Relaxed structures from a DFT study of these cases:
- the reaction Si(nPr)(OMe)3 → C6H15O3Si* + H* (by C-H scission; Si(nPr)(OMe)3 = trimethoxy(propyl)silane) on bare Cu(111)
- the reaction Si(nPr)(OMe)3 → Si(nPr)(OMe)2* + OMe* (Si(nPr)(OMe)3 = trimethoxy(propyl)silane) on bare Cu(111)
- trimethoxy(propyl)silane adsorbed on bare Cu(111)

They can include metastable forms and reference structures, such as a clean host or a free molecule. Learned potentials proposed many of the starting structures, and made any amorphous part.

A slab (C6Cu108H16O3Si), relaxed in r2SCAN+rVV10 with the first 54 atoms held:
134
Lattice="13.0813 0 0 -6.5407 11.3288 0 0 0 30" pbc="T T F"
Cu 2.907 0 6
Cu 7.267 0 6
Cu 11.628 0 6
Cu 0.727 1.259 6
Cu 5.087 1.259 6
Cu 9.448 1.259 6
Cu -1.454 2.518 6
Cu 2.907 2.518 6
Cu 7.267 2.518 6
Cu 0.727 3.776 6
Cu 5.087 3.776 6
Cu 9.448 3.776 6
Cu -1.454 5.035 6
Cu 2.907 5.035 6
Cu 7.267 5.035 6
Cu -3.634 6.294 6
Cu 0.727 6.294 6
Cu 5.087 6.294 6
Cu -1.454 7.552 6
Cu 2.907 7.552 6
Cu 7.267 7.552 6
Cu -3.634 8.811 6
Cu 0.727 8.811 6
Cu 5.087 8.811 6
Cu -5.814 10.07 6
Cu -1.454 10.07 6
Cu 2.907 10.07 6
Cu 1.454 0 8.056
Cu 5.814 0 8.056
Cu 10.174 0 8.056
Cu -0.727 1.259 8.056
Cu 3.634 1.259 8.056
Cu 7.994 1.259 8.056
Cu 1.454 2.518 8.056
Cu 5.814 2.518 8.056
Cu 10.174 2.518 8.056
Cu -0.727 3.776 8.056
Cu 3.634 3.776 8.056
Cu 7.994 3.776 8.056
Cu -2.907 5.035 8.056
Cu 1.454 5.035 8.056
Cu 5.814 5.035 8.056
Cu -0.727 6.294 8.056
Cu 3.634 6.294 8.056
Cu 7.994 6.294 8.056
Cu -2.907 7.552 8.056
Cu 1.454 7.552 8.056
Cu 5.814 7.552 8.056
Cu -5.087 8.811 8.056
Cu -0.727 8.811 8.056
Cu 3.634 8.811 8.056
Cu -2.907 10.07 8.056
Cu 1.454 10.07 8.056
Cu 5.814 10.07 8.056
Cu 0.002 0.009 10.119
Cu 4.359 0.007 10.085
Cu 2.173 1.268 10.114
Cu 6.547 1.259 10.09
Cu 10.901 1.256 10.093
Cu 0.004 2.524 10.121
Cu 4.347 2.519 10.122
Cu 8.725 2.515 10.098
Cu -2.173 3.789 10.098
Cu 2.172 3.771 10.122
Cu 6.547 3.773 10.09
Cu 0.001 5.02 10.119
Cu 4.364 5.031 10.091
Cu 8.729 5.031 10.094
Cu -2.172 6.306 10.109
Cu 2.173 6.292 10.091
Cu 6.541 6.29 10.096
Cu 4.361 7.547 10.097
Cu -0.02 7.555 10.114
Cu 8.719 7.551 10.095
Cu -2.178 8.801 10.12
Cu 2.179 8.807 10.091
Cu 6.534 8.805 10.091
Cu -4.369 10.074 10.085
Cu -0.001 10.074 10.091
Cu 4.357 10.061 10.092
Cu 2.182 11.323 10.096
Cu 7.275 0.002 12.137
Cu 9.437 1.243 12.133
Cu 5.116 1.251 12.132
Cu 7.271 2.515 12.132
Cu 11.582 2.502 12.11
Cu 5.115 3.788 12.133
Cu 9.436 3.767 12.129
Cu 7.264 5.031 12.13
Cu 2.938 5.071 12.106
Cu 0.738 6.315 12.117
Cu 5.095 6.298 12.14
Cu 9.424 6.288 12.115
Cu 7.26 7.543 12.136
Cu 2.909 7.563 12.131
Cu -3.665 8.816 12.117
Cu 0.742 8.834 12.119
Cu 5.082 8.8 12.136
Cu 7.254 10.037 12.132
Cu -1.443 10.097 12.117
Cu 2.905 10.064 12.138
Cu -3.614 11.29 12.104
Cu 5.058 11.304 12.131
Cu 0.674 1.173 12.174
Cu 3.002 2.514 12.186
Cu 0.688 3.841 12.199
Cu -1.467 5.042 12.18
Cu -1.464 7.598 12.219
O 1.464 2.474 13.459
O -1.479 7.393 14.332
H 9.753 3.272 14.4
Si -1.575 5.703 14.382
H 1.484 5.285 14.503
H 9.1 5.722 14.797
C 1.483 2.34 14.88
H 1.71 1.304 15.146
H -1.528 9.27 15.144
H 0.51 2.621 15.289
H 2.252 2.992 15.3
H 7.519 3.823 15.342
C 9.943 5.228 15.304
H 0.995 6.771 15.343
C -1.966 8.289 15.335
H -3.055 8.366 15.277
C 9.677 3.729 15.404
O -0.385 5.212 15.418
C 0.95 5.677 15.384
H 8.145 2.323 16.033
H 10.466 3.254 15.997
C 8.305 3.402 15.976
H 1.457 5.327 16.284
H -3.073 5.664 16.31
H -1.669 7.94 16.327
H 8.187 3.819 16.979

A slab (C6Cu108H16O3Si), relaxed in r2SCAN+rVV10 with the first 54 atoms held:
134
Lattice="13.0813 0 0 -6.5407 11.3288 0 0 0 30" pbc="T T F"
Cu 2.907 0 6
Cu 7.267 0 6
Cu 11.628 0 6
Cu 0.727 1.259 6
Cu 5.087 1.259 6
Cu 9.448 1.259 6
Cu -1.454 2.518 6
Cu 2.907 2.518 6
Cu 7.267 2.518 6
Cu 0.727 3.776 6
Cu 5.087 3.776 6
Cu 9.448 3.776 6
Cu -1.454 5.035 6
Cu 2.907 5.035 6
Cu 7.267 5.035 6
Cu -3.634 6.294 6
Cu 0.727 6.294 6
Cu 5.087 6.294 6
Cu -1.454 7.552 6
Cu 2.907 7.552 6
Cu 7.267 7.552 6
Cu -3.634 8.811 6
Cu 0.727 8.811 6
Cu 5.087 8.811 6
Cu -5.814 10.07 6
Cu -1.454 10.07 6
Cu 2.907 10.07 6
Cu 1.454 0 8.056
Cu 5.814 0 8.056
Cu 10.174 0 8.056
Cu -0.727 1.259 8.056
Cu 3.634 1.259 8.056
Cu 7.994 1.259 8.056
Cu 1.454 2.518 8.056
Cu 5.814 2.518 8.056
Cu 10.174 2.518 8.056
Cu -0.727 3.776 8.056
Cu 3.634 3.776 8.056
Cu 7.994 3.776 8.056
Cu -2.907 5.035 8.056
Cu 1.454 5.035 8.056
Cu 5.814 5.035 8.056
Cu -0.727 6.294 8.056
Cu 3.634 6.294 8.056
Cu 7.994 6.294 8.056
Cu -2.907 7.552 8.056
Cu 1.454 7.552 8.056
Cu 5.814 7.552 8.056
Cu -5.087 8.811 8.056
Cu -0.727 8.811 8.056
Cu 3.634 8.811 8.056
Cu -2.907 10.07 8.056
Cu 1.454 10.07 8.056
Cu 5.814 10.07 8.056
Cu 0 0.001 10.09
Cu 8.719 0.004 10.074
Cu 6.549 1.248 10.105
Cu 2.182 1.258 10.096
Cu 10.888 1.256 10.103
Cu -0.001 2.517 10.088
Cu 4.36 2.515 10.091
Cu 8.728 2.518 10.126
Cu 2.187 3.777 10.087
Cu 6.544 3.774 10.089
Cu 10.886 3.781 10.145
Cu -0.018 5.029 10.112
Cu 4.361 5.039 10.091
Cu 2.185 6.292 10.083
Cu 6.542 6.297 10.088
Cu -0.002 7.548 10.083
Cu 8.727 7.533 10.118
Cu 4.361 7.555 10.094
Cu -2.185 8.808 10.083
Cu 2.181 8.822 10.109
Cu 6.54 8.818 10.086
Cu -4.363 10.071 10.09
Cu 0.004 10.071 10.104
Cu 4.349 10.072 10.107
Cu -2.181 11.325 10.093
Cu 8.737 5.023 10.153
Cu -2.193 6.274 10.151
Cu 2.906 0.001 12.137
Cu 0.742 1.249 12.135
Cu 5.073 1.247 12.126
Cu -1.42 2.478 12.106
Cu 2.913 2.511 12.136
Cu 7.214 2.52 12.107
Cu 0.759 3.753 12.107
Cu 5.058 3.779 12.121
Cu 2.907 5.037 12.129
Cu 7.219 5.052 12.102
Cu 0.755 6.304 12.095
Cu 5.072 6.298 12.134
Cu -1.444 7.582 12.104
Cu 2.913 7.556 12.131
Cu 7.235 7.572 12.111
Cu -3.63 8.838 12.111
Cu 0.718 8.791 12.13
Cu 5.08 8.812 12.133
Cu -5.809 10.067 12.13
Cu -1.454 10.075 12.133
Cu 5.121 11.312 12.129
Cu 9.46 1.22 12.17
Cu -1.414 5.027 12.206
Cu 9.42 6.321 12.227
Cu 2.903 10.066 12.186
Cu 0.728 11.313 12.171
Cu 9.433 3.721 12.27
H 2.173 11.323 13.129
H 7.366 2.382 14.202
C 9.309 3.377 14.273
O -1.383 4.919 14.395
O 9.324 6.216 14.435
H 9.925 2.496 14.503
H 7.282 4.074 14.646
H 0.56 5.539 14.606
C 7.879 3.164 14.797
Si 10.122 4.858 14.944
H -0.648 6.814 14.884
H 8.062 7.756 14.934
H -3.292 8.175 14.93
C -0.415 5.757 15.048
C -4.02 7.404 15.197
H -0.389 5.545 16.117
C 7.791 2.728 16.258
H -3.964 7.183 16.262
H 8.415 1.848 16.434
H 6.762 2.47 16.521
O -2.885 5.044 16.573
H -1.499 3.495 16.85
H 8.12 3.525 16.926
C -2.21 4.112 17.41
H 10.149 3.452 17.895
H -1.667 4.666 18.176
